Relaxed crystal structures

CaMnGeO4 (Pnma), relaxed in HSE06:
{"group": "Pnma", "cell": {"a": 11.355, "b": 6.52, "c": 5.104}, "sites": [["Ca", "4c", 0.2237, 0.25, 0.4886], ["Mn", "4a", 0, 0, 0], ["Ge", "4c", 0.4135, 0.25, 0.9236], ["O", "4c", 0.0527, 0.25, 0.7373], ["O", "4c", 0.4144, 0.25, 0.2642], ["O", "8d", 0.1536, 0.5369, 0.2719]]}

Mg8Mn3O11 (R-3m), relaxed in HSE06:
{"group": "R-3m", "cell": {"a": 3.01, "c": 81.72}, "sites": [["Mg", "6c", 0, 0, 0.1814], ["Mg", "6c", 0, 0, 0.2728], ["Mg", "6c", 0, 0, 0.3643], ["Mg", "6c", 0, 0, 0.4557], ["Mn", "3a", 0, 0, 0], ["Mn", "6c", 0, 0, 0.0914], ["O", "3b", 0, 0, 0.5], ["O", "6c", 0, 0, 0.0457], ["O", "6c", 0, 0, 0.1371], ["O", "6c", 0, 0, 0.2255], ["O", "6c", 0, 0, 0.3169], ["O", "6c", 0, 0, 0.4083]]}

MnSn2O6 (Pbcn), relaxed in HSE06:
{"group": "Pbcn", "cell": {"a": 13.753, "b": 5.592, "c": 5.057}, "sites": [["Mn", "4c", 0, 0.143, 0.25], ["Sn", "8d", 0.1612, 0.3293, 0.7309], ["O", "8d", 0.0832, 0.3731, 0.3929], ["O", "8d", 0.0715, 0.1011, 0.9296], ["O", "8d", 0.2582, 0.1035, 0.5589]]}
